Relaxed surfaces of Fe7Ir (Im-3m)

Miller indices refer to the conventional cell with roughly a = 5.8 Å. A slab's termination, or an adsorbate's site, needn't be the most stable one. Unless it was free, the lattice is the bulk crystal's, which may come from another functional.

A (110) slab (21 Fe and 3 Ir atoms, net moment 58.7 μB), relaxed in RPBE with the first 12 atoms held:
24
Lattice="5.0766 0 0 -1.6922 4.7863 0 0 0 24.6826" pbc="T T F"
Ir 0 0 5.948
Fe 2.538 0 5.901
Fe -0.846 2.393 5.901
Fe 1.692 2.393 5.961
Fe 0.84 1.189 7.974
Fe 3.367 1.209 7.972
Fe 0.018 3.577 7.972
Fe 2.544 3.598 7.974
Fe 0 0 10.055
Fe 2.538 0 10.055
Fe -0.846 2.393 10.055
Ir 1.692 2.393 10.055
Fe 0.844 1.194 12.122
Fe 3.385 1.196 12.116
Fe 0 3.59 12.116
Fe 2.54 3.593 12.122
Ir 0 0 14.214
Fe 2.538 0 14.188
Fe -0.846 2.393 14.188
Fe 1.692 2.393 14.19
Fe 3.398 1.187 16.205
Fe -0.014 3.6 16.205
Fe 0.888 1.255 16.263
Fe 2.497 3.531 16.263

A (110) slab with Cl added as an adsorbate (1 Cl, 63 Fe and 9 Ir atoms, net moment 175.2 μB), relaxed in RPBE with the first 36 atoms held:
73
Lattice="-6.7688 4.7863 0 -1.6922 -9.5726 0 0 0 24.6826" pbc="T T F"
Fe -2.538 -7.179 5.901
Fe -5.923 -4.786 5.901
Ir -3.384 -4.786 5.948
Fe -0.846 -4.786 5.901
Fe -4.231 -2.393 5.901
Ir -5.077 0 5.948
Fe -2.538 0 5.901
Ir 0 0 5.948
Fe -5.923 2.393 5.901
Fe -6.769 -2.393 5.961
Fe -1.692 -2.393 5.961
Fe -3.384 2.393 5.961
Fe -4.225 -5.975 7.974
Fe -1.674 -5.995 7.972
Fe -7.621 -3.598 7.974
Fe -5.094 -3.577 7.972
Fe -2.544 -3.598 7.974
Fe -5.917 -1.189 7.974
Fe -3.367 -1.209 7.972
Fe -0.84 -1.189 7.974
Fe -6.787 1.209 7.972
Fe -4.236 1.189 7.974
Fe -1.71 1.209 7.972
Fe -5.059 3.577 7.972
Fe -2.538 -7.179 10.055
Fe -5.923 -4.786 10.055
Fe -3.384 -4.786 10.055
Fe -0.846 -4.786 10.055
Ir -6.769 -2.393 10.055
Fe -4.231 -2.393 10.055
Ir -1.692 -2.393 10.055
Fe -5.077 0 10.055
Fe -2.538 0 10.055
Fe 0 0 10.055
Fe -5.923 2.393 10.055
Ir -3.384 2.393 10.055
Fe -3.381 -8.374 12.113
Fe -6.768 -5.979 12.113
Fe -4.229 -5.981 12.12
Fe -1.693 -5.982 12.122
Fe -7.615 -3.589 12.128
Fe -5.076 -3.59 12.122
Fe -2.54 -3.592 12.12
Fe -5.923 -1.197 12.128
Fe -3.387 -1.199 12.113
Fe -0.844 -1.193 12.119
Fe -6.77 1.193 12.113
Fe -4.233 1.193 12.119
Fe -2.535 -7.174 14.195
Ir -8.457 -4.781 14.214
Fe -5.919 -4.781 14.195
Ir -3.384 -4.786 14.214
Fe -0.85 -4.791 14.195
Fe -6.769 -2.393 14.224
Fe -4.234 -2.398 14.195
Fe -1.69 -2.39 14.19
Ir -5.08 -0.005 14.214
Fe -2.538 0 14.165
Fe -5.923 2.393 14.165
Fe -3.387 2.39 14.19
Fe -1.727 -5.958 16.223
Fe -5.042 -3.614 16.223
Fe -3.371 -1.177 16.186
Fe -6.755 1.216 16.186
Fe -1.706 1.177 16.186
Fe -5.09 3.57 16.186
Fe -4.27 -6.039 16.26
Fe -7.638 -3.622 16.301
Fe -2.498 -3.533 16.26
Fe -5.9 -1.164 16.301
Fe -0.873 -1.235 16.271
Fe -4.204 1.235 16.271
Cl -6.769 -2.393 18.103

A (110) slab with Cl added as an adsorbate (1 Cl, 63 Fe and 9 Ir atoms, net moment 175.3 μB), relaxed in RPBE with the first 36 atoms held:
73
Lattice="-6.7688 4.7863 0 -1.6922 -9.5726 0 0 0 24.6826" pbc="T T F"
Fe -2.538 -7.179 5.901
Fe -5.923 -4.786 5.901
Ir -3.384 -4.786 5.948
Fe -0.846 -4.786 5.901
Fe -4.231 -2.393 5.901
Ir -5.077 0 5.948
Fe -2.538 0 5.901
Ir 0 0 5.948
Fe -5.923 2.393 5.901
Fe -6.769 -2.393 5.961
Fe -1.692 -2.393 5.961
Fe -3.384 2.393 5.961
Fe -4.225 -5.975 7.974
Fe -1.674 -5.995 7.972
Fe -7.621 -3.598 7.974
Fe -5.094 -3.577 7.972
Fe -2.544 -3.598 7.974
Fe -5.917 -1.189 7.974
Fe -3.367 -1.209 7.972
Fe -0.84 -1.189 7.974
Fe -6.787 1.209 7.972
Fe -4.236 1.189 7.974
Fe -1.71 1.209 7.972
Fe -5.059 3.577 7.972
Fe -2.538 -7.179 10.055
Fe -5.923 -4.786 10.055
Fe -3.384 -4.786 10.055
Fe -0.846 -4.786 10.055
Ir -6.769 -2.393 10.055
Fe -4.231 -2.393 10.055
Ir -1.692 -2.393 10.055
Fe -5.077 0 10.055
Fe -2.538 0 10.055
Fe 0 0 10.055
Fe -5.923 2.393 10.055
Ir -3.384 2.393 10.055
Fe -3.383 -8.372 12.117
Fe -4.228 -5.98 12.125
Fe -1.694 -5.987 12.117
Fe -7.617 -3.593 12.125
Fe -5.075 -3.591 12.111
Fe -2.541 -3.595 12.119
Fe -5.922 -1.198 12.117
Fe -3.383 -1.195 12.114
Fe -0.843 -1.191 12.119
Fe -6.77 1.195 12.114
Fe -4.231 1.198 12.117
Fe -5.078 3.591 12.111
Ir -1.692 -9.568 14.214
Fe -5.075 -7.177 14.192
Fe -2.538 -7.179 14.205
Fe -5.923 -4.786 14.181
Ir -3.384 -4.791 14.214
Fe -0.849 -4.794 14.181
Fe -6.771 -2.396 14.192
Fe -4.23 -2.394 14.179
Fe -1.692 -2.393 14.172
Ir -5.077 0 14.19
Fe -2.536 0.008 14.181
Fe -5.923 2.394 14.179
Fe -6.781 -5.969 16.19
Fe -1.66 -5.907 16.236
Fe -5.064 -3.603 16.19
Fe -2.5 -3.51 16.246
Fe -0.884 -1.277 16.246
Fe -5.932 -1.245 16.244
Fe -3.387 -1.167 16.191
Fe -1.724 1.12 16.236
Fe -6.766 1.167 16.191
Fe -4.221 1.245 16.244
Fe -4.29 -6.033 16.283
Fe -7.555 -3.54 16.283
Cl -2.538 -7.179 18.05

A (110) slab (63 Fe and 9 Ir atoms, net moment 175.5 μB), relaxed in RPBE with the first 36 atoms held:
72
Lattice="-6.7688 4.7863 0 -1.6922 -9.5726 0 0 0 24.6826" pbc="T T F"
Fe -2.538 -7.179 5.901
Fe -5.923 -4.786 5.901
Ir -3.384 -4.786 5.948
Fe -0.846 -4.786 5.901
Fe -4.231 -2.393 5.901
Ir -5.077 0 5.948
Fe -2.538 0 5.901
Ir 0 0 5.948
Fe -5.923 2.393 5.901
Fe -6.769 -2.393 5.961
Fe -1.692 -2.393 5.961
Fe -3.384 2.393 5.961
Fe -4.225 -5.975 7.974
Fe -1.674 -5.995 7.972
Fe -7.621 -3.598 7.974
Fe -5.094 -3.577 7.972
Fe -2.544 -3.598 7.974
Fe -5.917 -1.189 7.974
Fe -3.367 -1.209 7.972
Fe -0.84 -1.189 7.974
Fe -6.787 1.209 7.972
Fe -4.236 1.189 7.974
Fe -1.71 1.209 7.972
Fe -5.059 3.577 7.972
Fe -2.538 -7.179 10.055
Fe -5.923 -4.786 10.055
Fe -3.384 -4.786 10.055
Fe -0.846 -4.786 10.055
Ir -6.769 -2.393 10.055
Fe -4.231 -2.393 10.055
Ir -1.692 -2.393 10.055
Fe -5.077 0 10.055
Fe -2.538 0 10.055
Fe 0 0 10.055
Fe -5.923 2.393 10.055
Ir -3.384 2.393 10.055
Fe -4.229 -5.978 12.121
Fe -1.694 -5.982 12.114
Fe -7.619 -3.592 12.121
Fe -5.078 -3.589 12.114
Fe -2.542 -3.592 12.121
Fe -5.922 -1.193 12.121
Fe -3.386 -1.196 12.113
Fe -0.845 -1.192 12.121
Fe -6.77 1.197 12.114
Fe -4.235 1.194 12.121
Fe -1.693 1.198 12.114
Fe -5.078 3.591 12.113
Fe -2.541 -7.178 14.184
Fe -5.925 -4.785 14.183
Ir -3.387 -4.784 14.212
Fe -0.849 -4.785 14.184
Fe -6.771 -2.391 14.19
Fe -4.233 -2.391 14.183
Fe -1.695 -2.392 14.186
Ir -5.08 0.001 14.213
Fe -2.541 0.001 14.183
Ir -0.002 0.003 14.213
Fe -5.925 2.395 14.183
Fe -3.387 2.395 14.186
Fe -1.708 -5.972 16.203
Fe -5.069 -3.595 16.202
Fe -3.402 -1.185 16.2
Fe -6.76 1.191 16.199
Fe -1.684 1.19 16.199
Fe -5.094 3.603 16.2
Fe -4.277 -6.04 16.26
Fe -7.576 -3.525 16.265
Fe -2.5 -3.527 16.26
Fe -5.971 -1.255 16.265
Fe -0.895 -1.256 16.259
Fe -4.191 1.262 16.259

A (110) slab with H added as an adsorbate (63 Fe, 1 H and 9 Ir atoms, net moment 175.1 μB), relaxed in RPBE with the first 36 atoms held:
73
Lattice="-6.7688 4.7863 0 -1.6922 -9.5726 0 0 0 24.6826" pbc="T T F"
Fe -2.538 -7.179 5.901
Fe -5.923 -4.786 5.901
Ir -3.384 -4.786 5.948
Fe -0.846 -4.786 5.901
Fe -4.231 -2.393 5.901
Ir -5.077 0 5.948
Fe -2.538 0 5.901
Ir 0 0 5.948
Fe -5.923 2.393 5.901
Fe -6.769 -2.393 5.961
Fe -1.692 -2.393 5.961
Fe -3.384 2.393 5.961
Fe -4.225 -5.975 7.974
Fe -1.674 -5.995 7.972
Fe -7.621 -3.598 7.974
Fe -5.094 -3.577 7.972
Fe -2.544 -3.598 7.974
Fe -5.917 -1.189 7.974
Fe -3.367 -1.209 7.972
Fe -0.84 -1.189 7.974
Fe -6.787 1.209 7.972
Fe -4.236 1.189 7.974
Fe -1.71 1.209 7.972
Fe -5.059 3.577 7.972
Fe -2.538 -7.179 10.055
Fe -5.923 -4.786 10.055
Fe -3.384 -4.786 10.055
Fe -0.846 -4.786 10.055
Ir -6.769 -2.393 10.055
Fe -4.231 -2.393 10.055
Ir -1.692 -2.393 10.055
Fe -5.077 0 10.055
Fe -2.538 0 10.055
Fe 0 0 10.055
Fe -5.923 2.393 10.055
Ir -3.384 2.393 10.055
Fe -4.228 -5.98 12.123
Fe -1.691 -5.983 12.116
Fe -7.618 -3.596 12.12
Fe -5.075 -3.591 12.116
Fe -2.54 -3.593 12.123
Fe -5.918 -1.191 12.12
Fe -3.384 -1.197 12.117
Fe -0.844 -1.194 12.122
Fe -6.768 1.197 12.115
Fe -4.233 1.194 12.122
Fe -1.692 1.196 12.115
Fe -5.076 3.59 12.117
Fe -2.539 -7.179 14.185
Ir -8.457 -4.782 14.22
Fe -5.919 -4.787 14.189
Ir -3.38 -4.789 14.219
Fe -0.847 -4.786 14.185
Fe -6.766 -2.395 14.177
Fe -4.228 -2.396 14.189
Fe -1.691 -2.392 14.195
Ir -5.079 -0.005 14.22
Fe -2.538 -0.001 14.184
Fe -5.921 2.393 14.184
Fe -3.385 2.391 14.195
Fe -1.703 -5.975 16.202
Fe -5.047 -3.61 16.2
Fe -3.402 -1.184 16.205
Fe -6.756 1.194 16.204
Fe -1.685 1.185 16.204
Fe -5.094 3.603 16.205
Fe -4.268 -6.044 16.267
Fe -7.587 -3.528 16.269
Fe -2.493 -3.534 16.267
Fe -5.971 -1.243 16.268
Fe -0.882 -1.249 16.268
Fe -4.193 1.248 16.267
H -7.274 -2.036 17.24

A (110) slab with H added as an adsorbate (63 Fe, 1 H and 9 Ir atoms, net moment 175.3 μB), relaxed in RPBE with the first 36 atoms held:
73
Lattice="-6.7688 4.7863 0 -1.6922 -9.5726 0 0 0 24.6826" pbc="T T F"
Fe -4.272 -6.042 5.914
Fe -7.573 -3.531 5.914
Fe -2.496 -3.531 5.914
Fe -5.965 -1.256 5.914
Fe -0.888 -1.256 5.914
Fe -4.189 1.256 5.914
Fe -1.707 -5.972 5.971
Fe -5.062 -3.6 5.971
Fe -3.399 -1.186 5.971
Fe -6.754 1.186 5.971
Fe -1.677 1.186 5.971
Fe -5.092 3.6 5.971
Fe -2.538 -7.179 7.987
Fe -5.923 -4.786 7.987
Ir -3.384 -4.786 7.962
Fe -0.846 -4.786 7.987
Fe -6.769 -2.393 7.986
Fe -4.231 -2.393 7.987
Fe -1.692 -2.393 7.986
Ir -5.077 0 7.962
Fe -2.538 0 7.987
Ir 0 0 7.962
Fe -5.923 2.393 7.987
Fe -3.384 2.393 7.986
Fe -4.231 -5.983 10.055
Fe -1.692 -5.983 10.055
Fe -7.615 -3.59 10.055
Fe -5.077 -3.59 10.055
Fe -2.538 -3.59 10.055
Fe -5.923 -1.197 10.055
Fe -3.384 -1.197 10.055
Fe -0.846 -1.197 10.055
Fe -6.769 1.197 10.055
Fe -4.231 1.197 10.055
Fe -1.692 1.197 10.055
Fe -5.077 3.59 10.055
Fe -2.538 -7.18 12.122
Fe -5.921 -4.786 12.122
Fe -3.384 -4.786 12.118
Fe -0.847 -4.788 12.119
Ir -6.769 -2.395 12.121
Fe -4.231 -2.395 12.121
Ir -1.692 -2.394 12.116
Fe -5.076 0 12.116
Fe -2.538 0 12.12
Fe 0.001 0.001 12.115
Fe -5.921 2.393 12.117
Ir -3.384 2.393 12.124
Fe -4.222 -5.977 14.207
Fe -1.677 -5.997 14.205
Fe -7.621 -3.6 14.202
Fe -5.094 -3.584 14.209
Fe -2.54 -3.602 14.203
Fe -5.918 -1.193 14.202
Fe -3.371 -1.211 14.199
Fe -0.844 -1.194 14.197
Fe -6.783 1.205 14.195
Fe -4.233 1.192 14.207
Fe -1.71 1.204 14.207
Fe -5.062 3.575 14.203
Fe -6.768 -2.396 16.22
Fe -1.699 -2.407 16.208
Ir -5.075 -0.001 16.224
Ir -0.009 -0.014 16.22
Fe -3.397 2.385 16.246
Fe -2.526 -7.206 16.275
Fe -5.95 -4.802 16.28
Ir -3.372 -4.8 16.255
Fe -4.238 -2.392 16.271
Fe -7.612 0.003 16.262
Fe -2.546 -0.015 16.277
Fe -5.934 2.382 16.274
H -4.576 -5.64 17.266

A (110) slab with O added as an adsorbate (63 Fe, 9 Ir and 1 O atoms, net moment 175.1 μB), relaxed in RPBE with the first 36 atoms held:
73
Lattice="-6.7688 4.7863 0 -1.6922 -9.5726 0 0 0 24.6826" pbc="T T F"
Fe -2.538 -7.179 5.901
Fe -5.923 -4.786 5.901
Ir -3.384 -4.786 5.948
Fe -0.846 -4.786 5.901
Fe -4.231 -2.393 5.901
Ir -5.077 0 5.948
Fe -2.538 0 5.901
Ir 0 0 5.948
Fe -5.923 2.393 5.901
Fe -6.769 -2.393 5.961
Fe -1.692 -2.393 5.961
Fe -3.384 2.393 5.961
Fe -4.225 -5.975 7.974
Fe -1.674 -5.995 7.972
Fe -7.621 -3.598 7.974
Fe -5.094 -3.577 7.972
Fe -2.544 -3.598 7.974
Fe -5.917 -1.189 7.974
Fe -3.367 -1.209 7.972
Fe -0.84 -1.189 7.974
Fe -6.787 1.209 7.972
Fe -4.236 1.189 7.974
Fe -1.71 1.209 7.972
Fe -5.059 3.577 7.972
Fe -2.538 -7.179 10.055
Fe -5.923 -4.786 10.055
Fe -3.384 -4.786 10.055
Fe -0.846 -4.786 10.055
Ir -6.769 -2.393 10.055
Fe -4.231 -2.393 10.055
Ir -1.692 -2.393 10.055
Fe -5.077 0 10.055
Fe -2.538 0 10.055
Fe 0 0 10.055
Fe -5.923 2.393 10.055
Ir -3.384 2.393 10.055
Fe -3.387 -8.372 12.114
Fe -6.771 -5.979 12.112
Fe -4.232 -5.978 12.123
Fe -1.696 -5.98 12.116
Fe -7.622 -3.592 12.123
Fe -5.081 -3.587 12.117
Fe -2.544 -3.59 12.123
Fe -5.923 -1.189 12.123
Fe -3.389 -1.196 12.112
Fe -0.846 -1.189 12.122
Fe -6.773 1.198 12.114
Fe -4.238 1.194 12.122
Ir -1.695 -9.559 14.222
Fe -2.549 -7.168 14.184
Fe -5.93 -4.782 14.184
Ir -3.387 -4.784 14.217
Fe -0.86 -4.78 14.184
Fe -6.778 -2.387 14.186
Fe -4.237 -2.387 14.184
Fe -1.701 -2.383 14.191
Ir -5.09 -0.002 14.222
Fe -2.551 0.005 14.172
Fe -5.932 2.403 14.172
Fe -3.397 2.398 14.191
Fe -5.055 -3.605 16.171
Fe -3.417 -1.153 16.212
Fe -6.776 1.223 16.169
Fe -1.72 1.195 16.169
Fe -5.128 3.606 16.212
Fe -4.31 -6.019 16.267
Fe -1.788 -5.915 16.267
Fe -7.625 -3.533 16.297
Fe -2.531 -3.503 16.267
Fe -5.98 -1.206 16.297
Fe -0.898 -1.226 16.263
Fe -4.22 1.255 16.263
O -7.281 -2.031 17.391

A (110) slab with O added as an adsorbate (63 Fe, 9 Ir and 1 O atoms, net moment 174.9 μB), relaxed in RPBE with the first 36 atoms held:
73
Lattice="-6.7688 4.7863 0 -1.6922 -9.5726 0 0 0 24.6826" pbc="T T F"
Fe -2.538 -7.179 5.901
Fe -5.923 -4.786 5.901
Ir -3.384 -4.786 5.948
Fe -0.846 -4.786 5.901
Fe -4.231 -2.393 5.901
Ir -5.077 0 5.948
Fe -2.538 0 5.901
Ir 0 0 5.948
Fe -5.923 2.393 5.901
Fe -6.769 -2.393 5.961
Fe -1.692 -2.393 5.961
Fe -3.384 2.393 5.961
Fe -4.225 -5.975 7.974
Fe -1.674 -5.995 7.972
Fe -7.621 -3.598 7.974
Fe -5.094 -3.577 7.972
Fe -2.544 -3.598 7.974
Fe -5.917 -1.189 7.974
Fe -3.367 -1.209 7.972
Fe -0.84 -1.189 7.974
Fe -6.787 1.209 7.972
Fe -4.236 1.189 7.974
Fe -1.71 1.209 7.972
Fe -5.059 3.577 7.972
Fe -2.538 -7.179 10.055
Fe -5.923 -4.786 10.055
Fe -3.384 -4.786 10.055
Fe -0.846 -4.786 10.055
Ir -6.769 -2.393 10.055
Fe -4.231 -2.393 10.055
Ir -1.692 -2.393 10.055
Fe -5.077 0 10.055
Fe -2.538 0 10.055
Fe 0 0 10.055
Fe -5.923 2.393 10.055
Ir -3.384 2.393 10.055
Fe -6.77 -5.98 12.118
Fe -4.231 -5.979 12.126
Fe -1.691 -5.981 12.11
Fe -7.615 -3.593 12.126
Fe -5.076 -3.592 12.118
Fe -2.543 -3.595 12.124
Fe -5.922 -1.199 12.121
Fe -3.385 -1.199 12.116
Fe -0.842 -1.191 12.124
Fe -6.768 1.199 12.116
Fe -4.231 1.199 12.121
Fe -1.694 1.195 12.11
Ir -1.694 -9.568 14.222
Fe -5.07 -7.176 14.201
Fe -2.538 -7.179 14.151
Fe -5.923 -4.786 14.195
Ir -3.383 -4.791 14.222
Fe -6.775 -2.396 14.201
Fe -4.237 -2.399 14.195
Fe -1.692 -2.393 14.185
Fe -7.612 0.005 14.177
Ir -5.077 0 14.198
Fe -2.541 -0.005 14.177
Fe -5.916 2.399 14.195
Fe -6.757 -5.948 16.216
Fe -1.67 -5.922 16.202
Fe -5.089 -3.625 16.216
Fe -5.942 -1.248 16.25
Fe -3.387 -1.169 16.194
Fe -1.714 1.136 16.202
Fe -6.766 1.169 16.194
Fe -4.211 1.248 16.25
Fe -4.236 -6.053 16.333
Fe -7.61 -3.52 16.333
Fe -2.509 -3.524 16.26
Fe -0.876 -1.263 16.26
O -2.538 -7.179 17.286

A (110) slab with O added as an adsorbate (63 Fe, 9 Ir and 1 O atoms, net moment 174.8 μB), relaxed in RPBE with the first 36 atoms held:
73
Lattice="-6.7688 4.7863 0 -1.6922 -9.5726 0 0 0 24.6826" pbc="T T F"
Fe -2.538 -7.179 5.901
Fe -5.923 -4.786 5.901
Ir -3.384 -4.786 5.948
Fe -0.846 -4.786 5.901
Fe -4.231 -2.393 5.901
Ir -5.077 0 5.948
Fe -2.538 0 5.901
Ir 0 0 5.948
Fe -5.923 2.393 5.901
Fe -6.769 -2.393 5.961
Fe -1.692 -2.393 5.961
Fe -3.384 2.393 5.961
Fe -4.225 -5.975 7.974
Fe -1.674 -5.995 7.972
Fe -7.621 -3.598 7.974
Fe -5.094 -3.577 7.972
Fe -2.544 -3.598 7.974
Fe -5.917 -1.189 7.974
Fe -3.367 -1.209 7.972
Fe -0.84 -1.189 7.974
Fe -6.787 1.209 7.972
Fe -4.236 1.189 7.974
Fe -1.71 1.209 7.972
Fe -5.059 3.577 7.972
Fe -2.538 -7.179 10.055
Fe -5.923 -4.786 10.055
Fe -3.384 -4.786 10.055
Fe -0.846 -4.786 10.055
Ir -6.769 -2.393 10.055
Fe -4.231 -2.393 10.055
Ir -1.692 -2.393 10.055
Fe -5.077 0 10.055
Fe -2.538 0 10.055
Fe 0 0 10.055
Fe -5.923 2.393 10.055
Ir -3.384 2.393 10.055
Fe -4.227 -5.98 12.122
Fe -1.687 -5.982 12.114
Fe -7.614 -3.594 12.122
Fe -5.074 -3.593 12.117
Fe -2.54 -3.595 12.123
Fe -5.919 -1.198 12.119
Fe -3.382 -1.196 12.117
Fe -0.843 -1.193 12.119
Fe -6.769 1.194 12.117
Fe -4.23 1.194 12.12
Fe -1.692 1.194 12.113
Fe -5.076 3.59 12.116
Fe -5.073 -7.173 14.188
Fe -2.533 -7.18 14.164
Fe -5.917 -4.791 14.189
Ir -3.382 -4.789 14.215
Fe -6.765 -2.392 14.19
Fe -4.23 -2.392 14.187
Fe -1.688 -2.39 14.183
Fe -7.615 -0.01 14.2
Ir -5.078 -0.003 14.201
Fe -2.532 0.009 14.195
Ir -0.002 -0.001 14.212
Fe -5.921 2.395 14.184
Fe -3.377 -8.376 16.238
Fe -6.791 -5.962 16.201
Fe -1.711 -5.954 16.237
Fe -5.074 -3.59 16.202
Fe -2.495 -3.51 16.242
Fe -3.393 -1.168 16.196
Fe -6.759 1.182 16.196
Fe -4.212 1.257 16.23
Fe -4.312 -6.004 16.324
Fe -7.544 -3.55 16.258
Fe -5.959 -1.229 16.268
Fe -0.891 -1.245 16.267
O -2.943 -6.889 17.336

A (110) slab with C added as an adsorbate (1 C, 63 Fe and 9 Ir atoms, net moment 173 μB), relaxed in RPBE with the first 36 atoms held:
73
Lattice="-6.7688 4.7863 0 -1.6922 -9.5726 0 0 0 24.6826" pbc="T T F"
Fe -2.538 -7.179 5.901
Fe -5.923 -4.786 5.901
Ir -3.384 -4.786 5.948
Fe -0.846 -4.786 5.901
Fe -4.231 -2.393 5.901
Ir -5.077 0 5.948
Fe -2.538 0 5.901
Ir 0 0 5.948
Fe -5.923 2.393 5.901
Fe -6.769 -2.393 5.961
Fe -1.692 -2.393 5.961
Fe -3.384 2.393 5.961
Fe -4.225 -5.975 7.974
Fe -1.674 -5.995 7.972
Fe -7.621 -3.598 7.974
Fe -5.094 -3.577 7.972
Fe -2.544 -3.598 7.974
Fe -5.917 -1.189 7.974
Fe -3.367 -1.209 7.972
Fe -0.84 -1.189 7.974
Fe -6.787 1.209 7.972
Fe -4.236 1.189 7.974
Fe -1.71 1.209 7.972
Fe -5.059 3.577 7.972
Fe -2.538 -7.179 10.055
Fe -5.923 -4.786 10.055
Fe -3.384 -4.786 10.055
Fe -0.846 -4.786 10.055
Ir -6.769 -2.393 10.055
Fe -4.231 -2.393 10.055
Ir -1.692 -2.393 10.055
Fe -5.077 0 10.055
Fe -2.538 0 10.055
Fe 0 0 10.055
Fe -5.923 2.393 10.055
Ir -3.384 2.393 10.055
Fe -3.381 -8.363 12.126
Fe -6.771 -5.976 12.12
Fe -4.232 -5.976 12.135
Fe -1.704 -5.99 12.126
Fe -7.622 -3.59 12.135
Fe -5.084 -3.59 12.12
Fe -2.546 -3.594 12.118
Fe -5.932 -1.194 12.119
Fe -3.398 -1.204 12.1
Fe -0.847 -1.186 12.118
Fe -6.764 1.21 12.1
Fe -4.23 1.2 12.118
Fe -0.843 -4.753 14.135
Fe -2.559 -0.021 14.134
Fe -2.547 -7.173 14.237
Fe -5.932 -4.78 14.206
Ir -3.387 -4.767 14.223
Fe -6.778 -2.379 14.206
Fe -4.249 -2.393 14.192
Fe -1.701 -2.386 14.175
Ir -5.086 0.007 14.198
Ir -0.015 -0.006 14.223
Fe -5.923 2.405 14.191
Fe -3.393 2.392 14.206
Fe -6.755 -5.923 16.232
Fe -1.575 -5.725 16.18
Fe -5.113 -3.633 16.231
Fe -3.407 -1.157 16.191
Fe -1.833 0.955 16.178
Fe -6.77 1.174 16.19
Fe -4.191 -6.097 16.274
Fe -7.677 -3.46 16.274
Fe -2.533 -3.468 16.268
Fe -0.875 -1.3 16.267
Fe -5.919 -1.231 16.274
Fe -4.259 1.248 16.274
C -2.548 -7.173 16.662

A (110) slab with C added as an adsorbate (1 C, 63 Fe and 9 Ir atoms, net moment 173.3 μB), relaxed in RPBE with the first 36 atoms held:
73
Lattice="-6.7688 4.7863 0 -1.6922 -9.5726 0 0 0 24.6826" pbc="T T F"
Fe -2.538 -7.179 5.901
Fe -5.923 -4.786 5.901
Ir -3.384 -4.786 5.948
Fe -0.846 -4.786 5.901
Fe -4.231 -2.393 5.901
Ir -5.077 0 5.948
Fe -2.538 0 5.901
Ir 0 0 5.948
Fe -5.923 2.393 5.901
Fe -6.769 -2.393 5.961
Fe -1.692 -2.393 5.961
Fe -3.384 2.393 5.961
Fe -4.225 -5.975 7.974
Fe -1.674 -5.995 7.972
Fe -7.621 -3.598 7.974
Fe -5.094 -3.577 7.972
Fe -2.544 -3.598 7.974
Fe -5.917 -1.189 7.974
Fe -3.367 -1.209 7.972
Fe -0.84 -1.189 7.974
Fe -6.787 1.209 7.972
Fe -4.236 1.189 7.974
Fe -1.71 1.209 7.972
Fe -5.059 3.577 7.972
Fe -2.538 -7.179 10.055
Fe -5.923 -4.786 10.055
Fe -3.384 -4.786 10.055
Fe -0.846 -4.786 10.055
Ir -6.769 -2.393 10.055
Fe -4.231 -2.393 10.055
Ir -1.692 -2.393 10.055
Fe -5.077 0 10.055
Fe -2.538 0 10.055
Fe 0 0 10.055
Fe -5.923 2.393 10.055
Ir -3.384 2.393 10.055
Fe -3.383 -8.372 12.114
Fe -6.765 -5.981 12.114
Fe -4.225 -5.975 12.133
Fe -1.693 -5.982 12.129
Fe -7.613 -3.587 12.124
Fe -5.076 -3.59 12.129
Fe -2.544 -3.597 12.133
Fe -5.925 -1.2 12.124
Fe -3.385 -1.201 12.114
Fe -0.839 -1.187 12.11
Fe -6.772 1.194 12.114
Fe -4.237 1.187 12.11
Fe -2.545 -7.189 14.202
Ir -8.458 -4.781 14.209
Fe -5.93 -4.795 14.202
Ir -3.385 -4.786 14.232
Fe -6.769 -2.393 14.214
Fe -4.225 -2.383 14.202
Fe -1.676 -2.369 14.16
Fe -7.608 0.009 14.202
Ir -5.08 -0.005 14.209
Fe -2.538 0 14.176
Fe -5.923 2.393 14.176
Fe -3.402 2.37 14.16
Fe -4.423 -6.254 16.24
Fe -1.769 -5.928 16.212
Fe -5 -3.644 16.213
Fe -2.346 -3.318 16.24
Fe -3.402 -1.13 16.217
Fe -1.675 1.13 16.217
Fe -6.7 1.202 16.217
Fe -5.146 3.584 16.217
Fe -7.564 -3.517 16.282
Fe -5.974 -1.269 16.282
Fe -0.872 -1.233 16.262
Fe -4.205 1.233 16.262
C -3.386 -4.785 16.533

A (110) slab (21 Fe and 3 Ir atoms, net moment 61.2 μB), relaxed in r2SCAN with the first 8 atoms held:
24
Lattice="5.0284 0 0 -1.6761 4.7408 0 0 0 24.5842" pbc="T T F"
Ir 0 0 11.266
Fe 2.514 0 11.266
Fe -0.838 2.37 11.266
Fe 1.676 2.37 11.266
Fe 0.838 1.185 13.319
Fe 3.352 1.185 13.319
Fe 0 3.556 13.319
Fe 2.514 3.556 13.319
Fe 2.514 0 7.118
Fe -0.838 2.37 7.118
Fe 0 0 7.234
Ir 1.676 2.37 7.189
Fe 0.846 1.197 9.208
Fe 3.375 1.169 9.194
Fe 2.506 3.544 9.208
Fe -0.022 3.572 9.194
Fe 0 0 15.366
Fe 2.514 0 15.365
Fe -0.838 2.37 15.365
Ir 1.676 2.37 15.392
Fe 0.795 1.124 17.421
Fe 3.338 1.196 17.369
Fe 0.015 3.545 17.369
Fe 2.558 3.617 17.421

A (100) slab (28 Fe and 4 Ir atoms, net moment 83.7 μB), relaxed in r2SCAN with the first 16 atoms held:
32
Lattice="5.8063 0 0 0 5.8063 0 0 0 24.4811" pbc="T T F"
Fe 1.452 1.452 10.063
Fe 4.355 1.452 10.063
Fe 1.452 4.355 10.063
Fe 4.355 4.355 10.063
Ir 0 0 11.515
Fe 2.903 0 11.515
Fe 0 2.903 11.515
Fe 2.903 2.903 11.515
Fe 1.452 1.452 12.966
Fe 4.355 1.452 12.966
Fe 1.452 4.355 12.966
Fe 4.355 4.355 12.966
Fe 0 0 14.418
Fe 2.903 0 14.418
Fe 0 2.903 14.418
Ir 2.903 2.903 14.418
Fe 1.384 1.384 7.239
Fe 4.422 1.384 7.239
Fe 1.384 4.422 7.239
Fe 4.422 4.422 7.239
Ir 2.903 2.903 8.54
Fe 0 0 8.619
Fe 2.903 0 8.59
Fe 0 2.903 8.59
Fe 1.444 1.444 15.906
Fe 4.362 1.444 15.906
Fe 1.444 4.362 15.906
Fe 4.362 4.362 15.906
Fe 2.903 2.903 17.245
Ir 0 0 17.282
Fe 2.903 0 17.288
Fe 0 2.903 17.288
